Relaxed structures from a DFT study of these cases:
- an O vacancy with added H near the interface of amorphous HfO2 on amorphous InGaZn4O7
- an O vacancy near the interface of amorphous HfO2 on amorphous InGaZn4O7

They can include metastable forms and reference structures, such as a clean host or a free molecule. Learned potentials proposed many of the starting structures, and made any amorphous part.

A periodic cell (Ga11HHf40In11O156Zn44, charge +3), relaxed in r2SCAN:
263
Lattice="11 0 0 0 11 0 0 0 26.5684" pbc="T T T"
O 4.403 8.604 0.159
O 10.984 7.105 0.539
O 3.002 6.441 0.615
O 9.728 9.475 0.838
In 1.457 2.498 0.868
O 6.777 8.945 0.916
Zn 0.158 10.773 1.035
Zn 7.351 7.085 1.104
O 6.188 5.527 1.293
Zn 2.863 8.335 1.435
O 1.888 9.954 1.353
Zn 5.892 1.789 1.462
O 1.321 4.468 1.487
O 5.173 10.967 1.537
In 7.995 10.481 1.579
O 10.841 1.541 2.01
Zn 4.42 5.933 1.958
Zn 3.314 0.022 2.16
Zn 10.165 7.878 2.18
O 7.783 1.416 2.269
O 2.599 1.811 2.49
Zn 5.549 9.09 2.506
O 5.331 3.255 2.554
O 8.874 4.089 2.665
Zn 6.898 4.332 2.688
Ga 9.279 2.328 2.766
O 8.416 7.22 2.778
O 4.237 7.756 2.838
Zn 1.437 5.125 3.261
O 3.423 5.384 3.611
O 7.037 9.92 3.579
Zn 0.957 1.783 3.732
O 0.074 6.449 3.657
In 3.696 3.174 3.756
O 10.251 9.113 3.905
O 3.943 10.501 4.011
In 9.015 5.658 4.122
Zn 5.741 0.169 4.375
Zn 8.186 8.626 4.445
O 9.92 1.818 4.5
O 1.681 3.47 4.461
Ga 3.629 7.03 4.535
O 7.058 4.818 4.619
O 2.167 8.281 4.566
Zn 10.105 10.881 4.693
Ga 0.379 7.884 4.78
O 4.988 1.992 5.023
O 1.227 0.234 5.104
Ga 2.692 9.965 5.183
Zn 6.325 3.298 5.453
O 8.241 7.133 5.674
O 5.011 7.313 5.703
O 9.998 4.878 5.874
Zn 0.988 4.589 5.957
Zn 9.5 2.987 6.096
Zn 6.489 6.072 6.082
O 8.855 10.339 6.081
O 2.276 5.991 6.335
O 5.941 10.777 6.383
O 0.051 7.869 6.586
Ga 1.126 1.257 6.671
O 7.705 2.34 6.732
Zn 5.316 8.919 6.715
Zn 4.608 1.247 6.764
Ga 7.631 0.424 6.913
O 5.301 4.413 6.874
O 3.218 9.408 6.909
O 0.374 2.887 6.962
In 9.431 6.47 7.324
Zn 10.117 9.48 7.327
O 2.8 1.05 7.428
Zn 3.653 5.198 7.443
Zn 1.938 7.571 7.561
O 0.11 0.146 7.754
O 7.59 5.409 7.966
O 6.291 8.245 8.32
In 6.538 3.531 8.392
O 5.156 1.926 8.538
Ga 2.588 10.37 8.492
O 7.653 0.161 8.724
Zn 0.55 3.787 8.749
O 9.348 8.296 8.727
O 10.593 5.475 8.801
O 3.479 6.798 8.835
O 2.52 4.038 8.908
O 1.466 8.943 8.952
Zn 3.251 2.259 9.219
Zn 4.568 8.296 9.383
Ga 0.169 0.815 9.48
Zn 5.729 0.408 9.561
In 6.652 6.345 9.556
O 4.139 10.178 9.627
In 7.663 9.229 9.756
O 1.974 0.695 9.861
O 10.568 2.482 9.852
O 5.288 4.777 10.033
In 10.84 8.814 10.282
Zn 8.26 1.181 10.449
O 7.297 2.921 10.404
In 3.215 5.425 10.408
O 10.019 10.783 10.436
Ga 10.154 5.817 10.524
O 6.026 7.905 10.808
O 8.287 6.006 10.929
O 3.94 2.033 11.138
O 6.859 10.837 11.066
O 0.405 7.016 11.182
Zn 5.506 3.241 11.343
Zn 8.274 4.127 11.543
O 8.877 8.706 11.474
In 3.263 10.952 11.549
Zn 10.63 2.521 11.797
O 10.246 4.439 11.798
O 2.155 4.624 12.071
O 3.646 6.832 12.083
O 1.551 9.808 12.06
Zn 2.012 7.947 12.155
Zn 2.574 2.732 12.339
Zn 9.288 10.404 12.315
Ga 5.147 7.845 12.423
O 9.047 1.386 12.464
Zn 8.174 7.321 12.624
O 4.619 9.605 12.633
Zn 6.337 10.589 12.904
O 0.935 1.861 13.028
O 5.128 3.982 13.13
Zn 0.332 5.562 13.095
Zn 3.432 5.216 13.505
O 3.574 0.833 13.633
O 6.345 1.478 13.59
O 8.08 3.803 13.568
O 6.342 6.978 13.551
H 8.989 4.091 13.813
O 9.549 6.546 13.802
O 1.389 7.194 13.802
Zn 0.928 10.873 13.756
Ga 8.078 1.91 13.944
O 10.125 9.925 13.986
O 7.364 9.4 14.073
Zn 6.333 4.99 14.207
Zn 10.676 8.089 14.31
O 2.911 3.288 14.394
Zn 3.856 10.146 14.512
Hf 4.73 2.268 14.565
O 10.689 4.331 14.763
Hf 1.047 2.846 14.944
O 1.941 9.744 15.113
O 4.428 8.431 15.177
O 3.207 5.866 15.361
O 0.72 1.062 15.644
O 8.532 1.148 15.592
Hf 2.354 7.703 15.594
Hf 6.391 7.887 15.569
Hf 8.686 9.961 15.553
Hf 9.332 5.725 15.739
O 7.212 5.917 15.689
O 5.205 3.945 15.905
O 8.692 7.902 15.998
O 5.007 1.055 16.135
O 0.397 7.251 16.116
O 8.389 3.938 16.397
O 6.811 9.701 16.588
O 10.373 9.719 16.614
O 1.756 3.464 16.779
Hf 3.404 4.626 16.942
Hf 1.234 10.55 17.003
O 5.403 6.908 17.18
Hf 6.595 4.848 17.444
O 2.544 8.778 17.408
Hf 8.885 2.228 17.456
Hf 5.932 0.203 17.615
O 9.772 5.993 17.693
Hf 10.393 7.938 17.767
O 2.239 0.898 18.032
O 10.481 0.959 18.083
O 2.889 6.171 18.15
O 7.812 0.667 18.406
O 10.232 3.431 18.416
O 4.869 4.277 18.392
Hf 4.113 7.843 18.447
Hf 1.045 2.389 18.508
O 4.797 9.924 18.648
O 7.574 3.318 18.665
O 8.762 8.772 18.76
O 0.329 9.592 18.813
O 7.454 5.996 18.877
O 5.318 1.579 19.205
O 2.355 3.839 19.24
Hf 9.117 4.918 19.411
O 0.573 7.165 19.402
Hf 9.561 10.62 19.53
O 5.636 7.652 19.839
Hf 4.221 3.287 20.066
Hf 1.835 5.673 20.089
Hf 7.687 7.828 20.221
O 3.003 7.62 20.369
O 2.506 10.372 20.447
Hf 4.44 10.978 20.395
O 0.847 2.009 20.491
Hf 7.223 2.079 20.515
Hf 1.195 8.834 20.492
O 9.126 1.33 20.595
O 10.928 4.755 20.658
O 9.019 6.512 20.862
O 8.544 3.786 21.011
O 5.894 3.544 21.086
O 3.605 5.046 21.127
O 8.58 9.564 21.113
O 10.988 10.446 21.111
O 6.343 0.338 21.179
O 3.51 1.643 21.158
Hf 10.287 2.784 21.538
Hf 4.783 7.486 21.695
Hf 1.724 0.704 21.859
O 4.67 9.561 21.873
O 10.983 8.036 22.092
O 6.777 8.149 22.139
O 1.454 6.031 22.214
Hf 10.207 5.946 22.458
O 5.829 5.972 22.596
O 7.459 2.278 22.699
Hf 9.88 9.848 22.823
Hf 6.466 10.152 22.827
O 10.937 1.273 22.868
O 1.83 3.329 22.95
O 1.803 9.705 22.93
Hf 6.652 4.133 22.958
Hf 3.054 4.772 23.112
O 10.375 3.983 23.186
O 3.569 7.269 23.306
O 8.322 5.532 23.405
Hf 1.535 7.72 23.523
O 8.278 10.866 23.519
O 4.693 3.571 23.645
O 2.392 1.026 23.797
O 8.874 8.268 23.763
Hf 7.141 7.125 24.075
O 5.697 0.541 24.185
Hf 0.614 2.498 24.48
O 10.954 6.697 24.46
O 5.965 8.847 24.51
Hf 7.761 1.513 24.669
O 10.882 9.623 24.662
O 2.449 5.728 24.816
Hf 4.093 1.958 24.86
O 7.307 3.629 24.94
Zn 9.226 4.15 24.916
O 9.583 2.076 24.988
Hf 1.908 10.449 25.033
O 5.636 6.099 25.206
O 2.216 8.432 25.29
Hf 3.966 7.173 25.454
O 2.46 2.93 25.632
Hf 9.877 8.103 25.651
O 3.696 0.085 25.784
O 0.031 4.079 25.754
O 8.202 7.032 25.892
O 0.832 0.893 26.021
Hf 5.548 10.173 26.113
Zn 5.996 4.412 26.237
O 7.308 0.319 26.268
O 5.277 2.568 26.314
Hf 1.142 5.631 26.426

A periodic cell (Ga11HHf40In11O156Zn44, charge +3), relaxed in r2SCAN:
263
Lattice="11 0 0 0 11 0 0 0 26.5684" pbc="T T T"
O 4.354 8.58 0.198
O 10.919 7.093 0.539
O 2.934 6.434 0.679
O 9.698 9.477 0.836
In 1.434 2.465 0.88
O 6.73 8.952 0.965
Zn 7.321 7.094 1.146
Zn 0.153 10.745 1.081
O 6.162 5.531 1.314
Zn 5.857 1.793 1.48
O 1.243 4.431 1.508
Zn 2.842 8.324 1.525
O 1.856 9.932 1.495
O 5.138 10.975 1.549
In 7.973 10.49 1.586
O 10.828 1.529 2.034
Zn 4.412 5.966 2.005
Zn 3.295 0.026 2.218
Zn 10.149 7.894 2.19
O 7.776 1.434 2.253
O 2.593 1.827 2.511
O 5.34 3.261 2.579
Zn 5.53 9.105 2.589
O 8.871 4.104 2.692
Zn 6.897 4.349 2.715
Ga 9.269 2.34 2.779
O 8.405 7.244 2.8
O 4.229 7.759 2.909
Zn 1.433 5.139 3.259
O 3.413 5.392 3.637
O 7.039 9.958 3.603
O 0.086 6.487 3.657
Zn 0.95 1.818 3.75
In 3.699 3.192 3.773
O 10.25 9.149 3.906
In 9.021 5.69 4.14
O 3.973 10.534 4.052
Zn 5.764 0.224 4.409
O 9.926 1.852 4.518
O 1.686 3.497 4.478
Zn 8.204 8.684 4.487
O 7.063 4.866 4.637
Ga 3.593 7.012 4.634
O 2.172 8.324 4.586
Zn 10.136 10.914 4.715
Ga 0.384 7.928 4.781
O 1.247 0.274 5.13
O 5.01 2.045 5.05
Ga 2.707 9.997 5.208
Zn 6.346 3.352 5.502
O 8.259 7.176 5.697
O 5.021 7.355 5.744
O 10.036 4.937 5.884
Zn 1.031 4.656 5.959
Zn 9.541 3.045 6.113
Zn 6.511 6.126 6.108
O 8.883 10.357 6.092
O 2.358 6.067 6.304
O 5.974 10.825 6.41
O 0.086 7.913 6.594
Ga 1.157 1.315 6.688
O 7.746 2.396 6.742
Zn 5.345 8.963 6.744
Zn 4.641 1.298 6.788
Ga 7.679 0.476 6.914
O 5.354 4.486 6.923
O 3.23 9.45 6.937
O 0.424 2.956 6.97
In 9.463 6.538 7.342
O 2.831 1.106 7.449
Zn 10.168 9.53 7.369
Zn 3.701 5.277 7.485
Zn 1.972 7.654 7.579
O 0.112 0.226 7.765
O 7.64 5.48 8.017
In 6.6 3.606 8.445
O 6.334 8.313 8.355
O 5.202 2.009 8.539
Ga 2.608 10.431 8.515
O 7.718 0.231 8.719
Zn 0.614 3.85 8.757
O 10.647 5.532 8.791
O 9.408 8.357 8.767
O 2.578 4.134 8.922
O 3.508 6.886 8.869
O 1.457 9.027 8.965
Zn 3.289 2.34 9.217
Zn 4.625 8.373 9.43
Zn 5.773 0.471 9.52
Ga 0.172 0.878 9.495
In 6.708 6.429 9.606
O 4.165 10.253 9.633
O 10.609 2.564 9.844
In 7.733 9.315 9.771
O 1.987 0.764 9.874
O 5.344 4.864 10.092
In 3.298 5.508 10.447
In 10.901 8.929 10.393
Zn 8.305 1.274 10.476
O 7.353 3.028 10.47
Ga 10.181 5.855 10.502
O 10.021 10.907 10.517
O 6.077 8 10.856
O 8.346 6.055 10.96
O 6.884 10.946 11.027
O 3.963 2.14 11.114
O 0.467 7.042 11.188
Zn 5.545 3.295 11.39
In 3.275 0.042 11.54
O 8.974 8.764 11.471
Zn 8.325 4.205 11.717
Zn 10.622 2.53 11.784
O 10.336 4.488 11.821
O 1.561 9.824 11.998
O 2.214 4.71 12.093
O 3.749 6.918 12.158
Zn 2.139 8.029 12.206
Zn 2.6 2.789 12.36
O 9.031 1.527 12.542
Ga 5.226 8.001 12.505
Zn 9.127 10.464 12.456
Zn 8.301 7.374 12.6
O 4.64 9.753 12.646
Zn 0.537 5.75 12.847
Zn 6.256 10.875 12.836
O 0.945 1.875 13.015
O 5.033 4.072 13.178
O 3.535 0.969 13.547
O 6.322 1.701 13.592
Zn 3.419 5.286 13.598
O 6.506 7.12 13.564
O 8.075 4.061 13.679
Zn 0.963 10.835 13.701
O 9.686 6.534 13.788
O 1.483 7.223 13.848
O 7.56 9.797 13.754
H 10.126 4.08 13.854
Ga 8.054 2.195 13.979
Zn 6.391 5.112 13.954
O 10.217 9.912 14.028
O 2.862 3.328 14.429
Zn 10.738 8.089 14.38
Hf 4.686 2.338 14.607
Zn 3.995 10.36 14.634
O 10.602 4.151 14.707
Hf 1.064 2.7 14.96
O 4.503 8.428 14.965
O 2.101 9.848 15.077
Hf 8.589 10.087 15.443
Hf 9.01 5.576 15.506
O 3.2 5.859 15.488
O 8.474 1.206 15.558
Hf 2.564 7.806 15.559
O 0.651 0.961 15.657
O 6.975 5.805 15.726
Hf 6.33 7.822 15.681
O 8.582 7.856 15.881
O 4.868 0.799 15.99
O 5.036 3.75 16.101
O 0.615 7.884 16.216
O 8.258 3.825 16.382
O 6.741 9.702 16.44
O 10.072 9.87 16.741
O 1.681 3.376 16.793
Hf 1.146 10.379 16.936
Hf 3.307 4.567 17.051
O 5.307 7.024 17.209
O 9.843 5.912 17.288
Hf 8.806 2.154 17.445
O 2.754 8.815 17.382
Hf 6.556 4.638 17.505
Hf 5.84 0.152 17.605
Hf 10.164 7.913 17.587
O 2.089 0.742 18.001
O 10.379 0.944 18.176
O 7.748 0.472 18.346
O 10.199 3.434 18.292
O 2.813 6.136 18.258
Hf 0.956 2.277 18.518
O 7.257 2.965 18.478
O 4.801 4.33 18.522
Hf 4.051 7.789 18.547
O 0.254 9.411 18.728
O 4.878 9.836 18.733
O 7.59 5.833 18.782
O 8.623 8.639 18.769
O 5.161 1.502 19.163
O 2.299 3.766 19.23
Hf 9.447 5.094 19.306
O 0.299 6.925 19.366
Hf 9.438 10.523 19.435
O 5.592 7.461 19.909
Hf 4.144 3.243 20.122
Hf 1.781 5.602 20.126
Hf 7.63 7.737 20.293
Hf 7.169 2.053 20.435
O 2.862 7.558 20.434
Hf 1.065 8.739 20.43
O 2.418 10.274 20.436
Hf 4.351 10.933 20.409
O 0.702 1.97 20.513
O 8.996 1.172 20.582
O 8.582 3.717 20.558
O 10.944 4.658 20.727
O 8.968 6.446 20.947
O 10.912 10.365 21.039
O 5.843 3.452 21.139
O 8.492 9.483 21.101
O 6.217 0.399 21.245
O 3.385 1.589 21.151
O 3.528 4.973 21.184
Hf 10.079 2.706 21.529
Hf 1.607 0.636 21.836
Hf 4.724 7.426 21.752
O 4.614 9.504 21.864
O 10.932 8.003 22.078
O 6.7 8.114 22.19
O 1.389 5.991 22.274
Hf 10.162 5.895 22.531
O 7.715 2.434 22.616
O 5.793 5.924 22.624
Hf 9.819 9.831 22.786
Hf 6.386 10.137 22.834
O 10.831 1.162 22.879
O 1.741 9.687 22.939
O 1.734 3.306 22.987
Hf 6.545 4.085 23.015
O 10.262 3.914 23.167
Hf 2.952 4.732 23.173
O 3.509 7.223 23.353
O 8.255 5.481 23.476
Hf 1.479 7.712 23.523
O 8.207 10.855 23.47
O 4.612 3.527 23.66
O 2.313 1.007 23.777
O 8.816 8.25 23.766
Hf 7.088 7.108 24.113
O 5.669 0.594 24.155
Hf 0.541 2.446 24.48
O 10.893 6.685 24.461
O 5.921 8.859 24.537
O 10.823 9.598 24.635
Hf 7.741 1.469 24.658
Hf 4.029 1.918 24.882
Zn 9.144 4.104 24.92
O 2.392 5.69 24.882
O 9.538 2.038 25.044
O 7.2 3.541 24.964
Hf 1.845 10.428 25.001
O 5.568 6.079 25.233
O 2.159 8.417 25.299
Hf 3.886 7.142 25.512
O 2.381 2.893 25.628
O 10.966 4.067 25.729
Hf 9.824 8.105 25.654
O 3.652 0.034 25.757
O 8.14 7.052 25.918
O 0.794 0.844 26.04
Hf 5.502 10.143 26.16
O 7.272 0.298 26.256
Zn 5.915 4.388 26.28
O 5.15 2.567 26.364
Hf 1.066 5.599 26.461

A periodic cell (Ga11HHf40In11O156Zn44, charge +3), relaxed in r2SCAN:
263
Lattice="11 0 0 0 11 0 0 0 26.5684" pbc="T T T"
O 4.356 8.57 0.194
O 10.914 7.088 0.538
O 2.929 6.429 0.68
O 9.695 9.475 0.836
In 1.429 2.464 0.879
O 6.727 8.951 0.969
Zn 7.316 7.094 1.149
Zn 0.149 10.743 1.083
O 6.157 5.532 1.314
Zn 5.852 1.79 1.483
O 1.238 4.429 1.512
Zn 2.842 8.323 1.524
O 1.857 9.933 1.483
O 5.134 10.972 1.547
In 7.971 10.49 1.588
O 10.824 1.528 2.034
Zn 4.409 5.968 2.01
Zn 3.291 0.028 2.217
O 7.774 1.436 2.249
Zn 10.147 7.892 2.189
O 2.588 1.829 2.512
O 5.336 3.263 2.577
Zn 5.525 9.109 2.594
O 8.868 4.108 2.689
Zn 6.894 4.351 2.716
Ga 9.267 2.344 2.776
O 8.402 7.247 2.8
O 4.224 7.762 2.91
Zn 1.431 5.143 3.262
O 3.411 5.395 3.64
O 7.035 9.962 3.604
O 0.085 6.495 3.654
Zn 0.947 1.824 3.754
In 3.696 3.196 3.772
O 10.248 9.158 3.901
In 9.02 5.694 4.141
O 3.971 10.542 4.052
Zn 5.763 0.228 4.413
O 9.925 1.861 4.516
O 1.684 3.502 4.482
Zn 8.201 8.687 4.483
O 7.062 4.873 4.635
Ga 3.587 7.016 4.641
O 2.169 8.333 4.586
Zn 10.134 10.922 4.709
Ga 0.382 7.938 4.777
O 5.01 2.051 5.048
O 1.243 0.282 5.138
Ga 2.705 10.005 5.21
Zn 6.342 3.361 5.502
O 8.258 7.183 5.695
O 5.022 7.366 5.742
O 10.037 4.947 5.884
Zn 1.032 4.662 5.966
Zn 9.542 3.055 6.112
Zn 6.51 6.135 6.108
O 8.884 10.374 6.089
O 2.361 6.076 6.299
O 5.978 10.835 6.415
O 0.083 7.926 6.59
Ga 1.151 1.325 6.698
O 7.747 2.41 6.741
Zn 5.345 8.973 6.745
Zn 4.638 1.305 6.784
Ga 7.682 0.491 6.916
O 5.353 4.499 6.918
O 3.239 9.459 6.934
O 0.419 2.967 6.978
In 9.462 6.55 7.343
Zn 10.17 9.549 7.361
O 2.829 1.112 7.451
Zn 3.699 5.279 7.488
Zn 1.965 7.657 7.577
O 0.106 0.245 7.782
O 7.639 5.495 8.015
In 6.604 3.622 8.441
O 6.33 8.321 8.362
O 5.204 2.027 8.526
Ga 2.614 10.436 8.513
O 7.73 0.253 8.722
O 9.393 8.377 8.75
Zn 0.599 3.861 8.772
O 10.656 5.559 8.795
O 2.574 4.133 8.91
O 3.489 6.886 8.876
O 1.453 9.037 8.948
Zn 3.29 2.345 9.216
Zn 4.615 8.365 9.426
Zn 5.775 0.5 9.514
Ga 0.189 0.89 9.517
In 6.714 6.438 9.615
O 4.179 10.254 9.622
In 7.716 9.336 9.766
O 2.005 0.765 9.884
O 10.639 2.571 9.888
O 5.334 4.878 10.075
In 3.277 5.496 10.446
In 10.878 8.93 10.356
Zn 8.315 1.3 10.486
O 7.364 3.057 10.474
Ga 10.201 5.882 10.516
O 10.042 10.91 10.533
O 6.054 8 10.867
O 8.347 6.072 10.962
O 6.872 10.982 11.023
O 3.993 2.133 11.104
O 0.451 7.081 11.2
Zn 5.556 3.327 11.372
In 3.315 0.027 11.529
O 8.949 8.784 11.453
Zn 8.355 4.221 11.735
Zn 10.653 2.571 11.845
O 10.342 4.507 11.783
O 1.615 9.793 11.975
O 2.209 4.678 12.084
O 3.726 6.908 12.181
Zn 2.048 7.937 12.171
Zn 2.626 2.763 12.357
Zn 9.147 10.481 12.449
O 9.049 1.553 12.53
Ga 5.192 8.008 12.509
Zn 8.248 7.404 12.579
O 4.655 9.77 12.68
Zn 6.261 10.908 12.833
Zn 0.425 5.596 13.034
O 0.963 1.835 13.082
O 5.078 4.083 13.166
O 3.575 1.004 13.544
Zn 3.431 5.296 13.571
O 6.463 7.147 13.588
Zn 1.001 10.796 13.591
O 6.38 1.695 13.68
O 8.107 4.075 13.702
O 7.591 9.842 13.716
O 9.585 6.598 13.803
O 1.415 7.196 13.859
Ga 8.117 2.214 13.994
Zn 6.405 5.12 14.004
O 10.239 9.967 14.035
O 2.899 3.391 14.399
Zn 10.692 8.115 14.35
Hf 4.72 2.367 14.608
O 10.854 4.322 14.718
Zn 3.995 10.386 14.658
Hf 1.097 2.855 14.936
O 4.464 8.441 15.006
O 2.071 9.933 15.091
Hf 9.147 5.331 15.375
Hf 8.522 10.071 15.449
O 3.183 5.879 15.494
Hf 2.535 7.804 15.512
H 10.496 0.916 15.563
O 8.642 1.223 15.554
O 7.084 5.823 15.724
Hf 6.33 7.796 15.687
O 0.439 1.081 15.761
O 8.519 8.022 15.919
O 4.831 0.854 16.018
O 5.081 3.81 16.075
O 0.586 7.975 16.213
O 8.244 3.739 16.345
O 6.649 9.744 16.389
O 10.056 9.952 16.73
O 1.817 3.282 16.801
Hf 1.137 10.268 16.969
Hf 3.354 4.576 17.054
O 9.793 5.921 17.196
O 5.327 6.957 17.217
O 2.729 8.775 17.374
Hf 8.805 2.15 17.495
Hf 6.597 4.678 17.494
Hf 10.037 7.921 17.49
Hf 5.801 0.164 17.615
O 2.057 0.687 17.954
O 10.246 3.459 18.238
O 7.724 0.464 18.328
O 10.352 0.953 18.263
O 2.819 6.114 18.277
Hf 0.967 2.248 18.511
O 7.257 2.984 18.489
O 4.833 4.325 18.518
Hf 4.05 7.761 18.537
O 0.204 9.34 18.713
O 4.848 9.825 18.729
O 7.638 5.85 18.796
O 8.58 8.642 18.769
O 5.142 1.503 19.167
O 2.303 3.743 19.244
Hf 9.523 5.133 19.286
O 0.24 6.822 19.355
Hf 9.409 10.507 19.453
O 5.581 7.44 19.904
Hf 4.149 3.238 20.119
Hf 1.778 5.575 20.134
Hf 7.626 7.704 20.3
O 2.842 7.549 20.422
Hf 1.043 8.711 20.415
O 2.4 10.252 20.427
Hf 4.34 10.918 20.416
O 0.707 1.949 20.507
Hf 7.171 2.071 20.453
O 8.624 3.708 20.521
O 8.975 1.151 20.609
O 10.963 4.619 20.744
O 8.973 6.428 20.968
O 10.907 10.345 21.027
O 5.84 3.46 21.149
O 8.487 9.461 21.113
O 6.211 0.395 21.238
O 3.38 1.576 21.15
O 3.531 4.968 21.191
Hf 10.086 2.699 21.522
Hf 1.602 0.618 21.838
Hf 4.715 7.413 21.751
O 4.608 9.494 21.863
O 10.934 7.993 22.072
O 6.689 8.103 22.184
O 1.386 5.981 22.28
Hf 10.162 5.874 22.542
O 7.71 2.447 22.611
O 5.792 5.921 22.625
Hf 9.819 9.828 22.786
Hf 6.39 10.13 22.825
O 10.829 1.138 22.879
O 1.738 9.682 22.946
O 1.726 3.293 22.983
Hf 6.535 4.086 23.032
O 10.256 3.895 23.172
Hf 2.942 4.719 23.177
O 3.504 7.216 23.354
O 8.252 5.472 23.493
Hf 1.475 7.706 23.523
O 8.206 10.856 23.464
O 4.605 3.52 23.666
O 2.311 0.998 23.78
O 8.811 8.25 23.768
O 5.67 0.589 24.148
Hf 7.086 7.106 24.116
Hf 0.536 2.432 24.478
O 10.887 6.679 24.462
O 5.925 8.858 24.533
O 10.821 9.59 24.636
Hf 7.735 1.461 24.658
Hf 4.025 1.908 24.883
Zn 9.14 4.091 24.928
O 2.387 5.68 24.885
O 9.534 2.026 25.043
O 7.195 3.53 24.974
Hf 1.843 10.419 25.007
O 5.565 6.068 25.229
O 2.155 8.407 25.301
Hf 3.881 7.131 25.514
O 2.377 2.886 25.626
O 10.964 4.056 25.732
Hf 9.82 8.102 25.656
O 3.653 0.025 25.756
O 8.133 7.054 25.922
O 0.79 0.839 26.04
Hf 5.502 10.134 26.159
O 7.271 0.291 26.254
Zn 5.909 4.381 26.288
O 5.143 2.56 26.366
Hf 1.061 5.593 26.463
